Relaxed surfaces of Sn3PbCr2P4O24 (P1)

Miller indices refer to the conventional cell with roughly a = 9.1 Å, b = 9.0 Å, c = 9.3 Å, alpha = 55.2°, beta = 55.0°, gamma = 56.1°. A slab's termination, or an adsorbate's site, needn't be the most stable one. Unless it was free, the lattice is the bulk crystal's, which may come from another functional.

A (011) slab (4 Cr, 48 O, 8 P, 2 Pb and 6 Sn atoms), relaxed in r2SCAN+rVV10 with the first 24 atoms held:
68
Lattice="8.5092 0 0 -0.3625 9.0605 0 0 0 26.8457" pbc="T T F"
O 6.86 7.604 11.198
Sn -0.204 6.231 11.431
O 1.283 7.588 11.396
O 6.947 4.724 11.475
Sn 4.386 1.717 11.742
O 1.181 4.767 12.009
P 2.676 7.706 12.034
Cr 1.223 3.138 12.222
O 3.308 0.126 12.349
O 2.747 2.716 12.616
O 2.682 6.894 13.338
O 0.168 2.644 13.391
O 5.353 2.129 13.454
O 8.052 6.421 13.493
O 5.484 6.325 14.21
O 4.934 8.929 14.482
Cr 6.99 5.946 14.663
P 5.45 1.375 14.782
O 7.008 4.316 14.845
Pb 3.714 7.352 15.105
O 6.841 1.543 15.4
Sn 8.361 2.843 15.424
O 1.247 4.31 15.396
O 1.962 8.311 15.727
O 1.131 6.233 7.195
O 4.22 1.23 7.44
O 1.622 1.161 7.886
O 0.806 3.923 7.898
Cr 3.137 0.708 8.432
P 1.162 5.389 8.403
O 2.83 8.078 8.497
Pb 0.018 2.238 8.885
O 2.596 5.286 9.076
O 5.471 8.077 9.129
Sn 4.023 6.663 9.284
O 7.926 0.279 9.484
O 6.666 3.139 9.456
O 5.5 5.332 9.451
O 0.14 5.729 9.514
O 3.4 1.356 9.938
P 6.361 8.696 10.226
P 6.009 4.194 10.36
O 0.854 2.361 10.851
O 4.801 3.547 11.05
O 5.991 0.691 11.053
O 3.794 7.118 11.175
O 4.325 1.91 15.662
O 1.1 1.355 15.897
O 3.372 5.459 15.948
O 7.34 6.747 16.051
P 2.119 4.82 16.575
P 1.762 0.268 16.738
O 4.729 7.712 17.012
O 7.995 3.351 17.318
O 1.357 5.843 17.438
O 2.614 3.665 17.47
Sn 4.159 2.364 17.578
O 0.398 8.586 17.648
O 2.795 0.868 17.705
O 5.533 3.776 17.741
Sn 8.115 6.778 17.899
O 5.403 0.988 18.373
P 6.977 3.716 18.437
Cr 5.128 8.363 18.472
O 7.271 5.242 18.762
O 6.698 7.882 18.848
O 7.021 2.895 19.644
O 4.144 7.851 19.566

A (110) slab (4 Cr, 48 O, 8 P, 2 Pb and 6 Sn atoms), relaxed in r2SCAN+rVV10 with the first 25 atoms held:
68
Lattice="8.5141 0 0 0.0941 9.3112 0 0 0 26.6607" pbc="T T F"
O 3.874 5.555 11.164
O 1.21 1.359 11.424
O 6.9 1.684 11.511
O 1.702 4.075 11.509
Sn 8.426 2.986 11.571
O 7.347 4.696 11.562
Sn 4.514 7.498 11.678
P 5.475 1.451 12.021
P 7.433 6.146 12.051
O 5.339 9.259 12.199
O 6.063 6.584 12.573
O 8.505 6.316 13.131
O 3.385 7.084 13.283
O 5.353 2.173 13.378
O 8.52 2.996 13.583
O 2.449 2.744 14.002
O 3.283 9.307 14.363
P 1.117 3.181 14.629
P 3.164 7.8 14.62
Pb 4.051 1.801 14.972
O 1.246 4.637 15.078
Sn 0.171 6.333 15.123
O 1.752 7.538 15.133
O 6.905 5.255 15.215
O 7.444 7.975 15.309
O 7.559 2.632 7.19
O 4.097 8.245 7.651
O 6.579 7.891 7.758
O 7.778 4.927 7.929
P 7.435 3.46 8.412
P 5.289 8.406 8.503
O 5.507 0.598 8.878
Pb 8.082 6.847 8.863
O 5.966 3.507 8.991
O 2.665 1.204 9.108
Sn 4.454 2.241 9.181
O 3.193 3.836 9.183
O 0.682 8.931 9.393
O 8.405 3.071 9.552
O 1.724 5.987 9.638
O 5.301 7.578 9.831
Cr 1.771 0.344 10.219
Cr 2.609 4.867 10.372
O 7.872 7.106 10.936
O 2.82 8.519 10.92
O 4.401 2.098 11.139
O 4.261 7.264 15.549
O 4.877 3.741 15.732
O 5.866 0.766 15.782
O 0.758 2.212 15.754
Cr 6.126 4.47 16.445
Cr 6.875 8.981 16.525
O 3.255 1.817 16.905
O 0.227 6.18 17.137
O 7.086 3.346 17.202
O 7.914 0.516 17.382
Sn 4.126 7.1 17.508
O 5.512 5.546 17.552
O 2.706 5.75 17.576
O 5.94 8.148 17.607
Sn 0.396 2.382 17.662
O 3.031 8.73 17.707
P 3.133 0.913 18.201
P 1.241 5.665 18.215
O 1.048 4.098 18.337
O 1.69 1.33 18.712
O 4.213 1.074 19.17
O 1.128 6.361 19.496

A (112) slab (6 Cr, 72 O, 12 P, 3 Pb and 9 Sn atoms), relaxed in r2SCAN+rVV10 with the first 38 atoms held:
102
Lattice="8.5141 0 0 0.0921 12.1841 0 0 0 28.1671" pbc="T T F"
O 1.283 7.337 11.603
O 7.923 3.733 11.675
O 3.479 1.36 11.851
O 5.245 4.892 11.915
Sn 4.608 2.992 12.135
O 6.894 6.76 12.223
O 4.402 11.23 12.238
Sn 4.356 9.202 12.27
O 4.45 7.198 12.44
O 1.938 11.736 12.45
P 3.259 0.084 12.671
P 5.561 6.17 12.708
O 7.63 11.595 12.9
O 2.859 3.767 13.028
O 0.683 5.292 13.437
O 6.146 9.351 13.351
O 5.433 2.613 13.933
O 3.277 9.348 13.974
Cr 7.074 10.527 14.028
Cr 1.943 4.558 14.137
O 3.377 0.46 14.153
O 5.69 5.838 14.195
O 2.835 5.751 14.822
O 8.319 9.813 14.798
O 6.194 11.346 15.113
O 1.398 3.498 15.278
P 5.663 2.911 15.417
P 3.363 8.976 15.458
O 7.089 3.437 15.608
O 4.435 7.913 15.714
O 4.618 3.904 15.949
Sn 4.615 5.928 15.889
O 1.994 8.49 15.937
Pb 4.332 12.18 16.001
O 5.541 1.615 16.244
O 3.759 10.195 16.316
O 7.829 7.822 16.492
O 1.081 11.354 16.556
O 8.405 7.018 7.063
O 2.406 0.005 7.237
O 0.596 10.504 7.199
O 6.343 5.494 7.344
O 0.208 4.563 7.461
O 8.506 0.757 7.632
P 7.702 5.756 7.803
Sn 8.504 8.78 7.912
P 1.242 11.81 7.872
Sn 0.258 2.664 8.03
O 6.668 9.369 8.244
O 3.285 5.154 8.376
O 2.112 2.725 8.587
O 4.725 11.025 9.029
O 7.831 6.154 9.316
O 1.288 8.347 9.304
O 7.37 2.888 9.386
Cr 2.835 4.07 9.396
O 1.286 11.532 9.4
Cr 6.008 10.311 9.523
O 7.089 11.44 10.072
O 4.139 3.434 10.172
O 1.749 4.686 10.466
O 5.658 9.215 10.71
P 1.427 8.64 10.82
P 7.51 2.494 10.884
O 0.112 1.452 11.019
O 2.82 9.204 11.007
Sn 0.346 11.639 11.198
Pb 8.494 5.715 11.295
O 0.332 9.613 11.27
O 6.182 1.964 11.383
O 2.598 1.114 16.695
Sn 0.419 9.469 16.779
Sn 0.106 3.486 16.942
O 0.152 5.514 16.923
O 0.158 1.469 17.073
O 6.197 6.005 17.085
P 1.327 0.488 17.243
P 7.595 6.549 17.305
O 3.349 5.846 17.494
O 7.206 10.401 17.514
O 1.867 3.609 18.052
O 4.839 11.682 18.078
Cr 3.032 4.656 18.61
O 1.57 0.198 18.748
O 0.973 9.175 18.693
Cr 6.218 11.032 18.686
O 7.676 3.571 18.753
O 7.679 6.889 18.814
O 4.314 3.863 18.973
O 6.913 0.193 19.42
O 5.892 9.953 19.756
O 2.476 5.448 20.015
Sn 0.196 0.299 20.129
P 1.433 9.491 20.142
P 7.697 3.271 20.268
Pb 0.565 6.32 20.259
O 2.852 9.801 20.323
O 0.375 2.204 20.553
O 0.469 10.631 20.761
O 6.441 2.826 20.885
O 8.184 4.585 21.03
O 0.969 8.222 21.013

A (112) slab (10 Cr, 120 O, 20 P, 5 Pb and 15 Sn atoms), relaxed in r2SCAN+rVV10 with the first 68 atoms held:
170
Lattice="8.5141 0 0 0.0921 12.1841 0 0 0 37.4489" pbc="T T F"
Cr 1.943 4.558 14.137
O 3.377 0.46 14.153
O 5.69 5.838 14.195
O 2.835 5.751 14.822
O 8.319 9.813 14.798
O 6.194 11.346 15.113
O 1.398 3.498 15.278
P 5.663 2.911 15.417
P 3.363 8.976 15.458
O 7.089 3.437 15.608
O 4.435 7.913 15.714
O 4.618 3.904 15.949
Sn 4.615 5.928 15.889
O 1.994 8.49 15.937
Pb 4.332 12.18 16.001
O 5.541 1.615 16.244
O 3.759 10.195 16.316
O 7.829 7.822 16.492
O 1.081 11.354 16.556
Sn 0.444 9.455 16.776
O 2.638 1.039 16.864
Sn 0.1 3.481 16.911
O 0.146 5.509 16.879
O 0.194 1.476 17.081
O 6.196 6.014 17.091
P 1.305 0.449 17.349
P 7.609 6.546 17.311
O 3.374 5.874 17.541
O 7.209 10.229 17.668
O 1.89 3.629 17.991
O 5.033 11.755 18.078
O 7.535 3.626 18.615
O 1.269 9.075 18.574
Cr 2.818 4.806 18.669
O 1.434 0.116 18.836
O 7.727 6.922 18.794
Cr 6.293 11.02 18.778
O 4.063 4.091 19.439
O 7.093 0.029 19.463
O 1.938 5.624 19.754
O 5.748 9.961 19.919
P 7.621 3.254 20.099
P 1.499 9.373 20.058
O 2.925 9.899 20.249
O 0.179 2.191 20.354
Sn 0.359 0.206 20.53
O 6.252 2.768 20.578
Pb 0.076 6.459 20.642
O 0.454 10.367 20.59
O 1.377 8.077 20.885
O 8.017 4.474 20.957
O 3.573 2.101 21.133
O 5.339 5.633 21.196
Sn 4.702 3.733 21.417
O 6.988 7.501 21.505
O 4.496 11.971 21.52
Sn 4.45 9.943 21.552
O 1.94 0.293 21.732
O 4.544 7.939 21.722
P 3.353 0.825 21.952
P 5.655 6.911 21.99
O 7.632 0.152 22.181
O 2.953 4.507 22.309
O 6.24 10.092 22.632
O 0.777 6.033 22.719
O 5.527 3.354 23.215
O 3.371 10.089 23.256
Cr 7.168 11.268 23.31
O 8.374 6.952 7.012
O 2.414 12.092 7.12
O 0.464 10.457 7.29
O 0.182 4.497 7.431
O 6.318 5.434 7.456
O 8.47 0.729 7.669
P 7.709 5.703 7.803
P 1.199 11.759 7.854
Sn 8.52 8.664 7.96
Sn 0.267 2.623 8.065
O 6.662 9.153 8.338
O 2.173 2.704 8.453
O 3.2 5.211 8.509
O 4.734 10.862 9.038
O 1.46 8.311 9.218
O 7.971 6.168 9.289
Cr 2.807 4.001 9.402
O 1.369 11.564 9.389
O 7.476 2.95 9.499
Cr 6.039 10.202 9.546
O 7.138 11.378 9.956
O 4.124 3.401 10.177
O 1.642 4.418 10.491
P 1.514 8.54 10.758
O 5.752 9.228 10.847
P 7.505 2.446 10.977
O 2.884 9.123 11.036
O 0.08 1.379 11.096
Sn 0.354 11.55 11.131
O 0.385 9.507 11.153
Pb 8.491 5.599 11.281
O 6.138 1.906 11.36
O 1.345 7.21 11.492
O 3.434 1.33 11.844
O 7.84 3.652 11.864
O 5.251 4.84 11.945
Sn 4.581 2.948 12.147
O 6.914 6.684 12.158
Sn 4.387 9.173 12.35
O 4.396 11.208 12.284
O 4.474 7.162 12.427
O 1.915 11.684 12.404
P 3.23 0.053 12.673
P 5.575 6.127 12.7
O 7.578 11.427 12.773
O 2.865 3.75 13.047
O 0.709 5.297 13.401
O 6.113 9.251 13.509
O 5.433 2.601 13.937
O 3.24 9.336 13.978
Cr 7.056 10.488 14.033
O 3.479 1.193 23.434
Cr 2.052 5.33 23.418
O 5.801 6.593 23.478
O 2.954 6.566 24.001
O 8.402 10.541 24.09
O 6.291 12.111 24.366
O 1.523 4.364 24.649
P 5.778 3.686 24.695
P 3.455 9.754 24.749
O 7.192 4.247 24.927
O 4.514 8.679 25.008
Sn 4.687 6.698 25.142
O 4.708 4.671 25.189
Pb 4.373 0.781 25.287
O 2.087 9.304 25.29
O 5.683 2.395 25.532
O 3.892 10.977 25.563
O 1.286 12.162 25.685
O 7.883 8.655 25.926
O 2.751 1.922 26.019
Sn 0.523 10.306 26.074
O 0.286 2.259 26.295
Sn 0.193 4.288 26.275
O 0.213 6.328 26.319
O 6.248 6.8 26.375
P 1.447 1.27 26.462
O 3.38 6.587 26.706
P 7.628 7.352 26.674
O 7.395 11.37 26.782
O 4.862 0.28 27.367
O 1.931 4.383 27.42
Cr 3.118 5.451 27.889
O 1.593 0.885 27.961
O 1.016 9.962 28
Cr 6.337 11.828 27.977
O 7.725 4.289 28.056
O 4.417 4.678 28.238
O 7.645 7.622 28.205
O 6.955 0.936 28.867
O 6.029 10.63 28.917
O 2.612 6.307 29.274
Sn 0.299 1.064 29.409
P 1.553 10.273 29.426
Pb 0.676 7.122 29.52
O 2.983 10.559 29.543
P 7.829 4.037 29.579
O 0.513 2.963 29.818
O 0.633 11.423 30.086
O 6.598 3.61 30.256
O 8.375 5.35 30.292
O 1.097 9.006 30.305
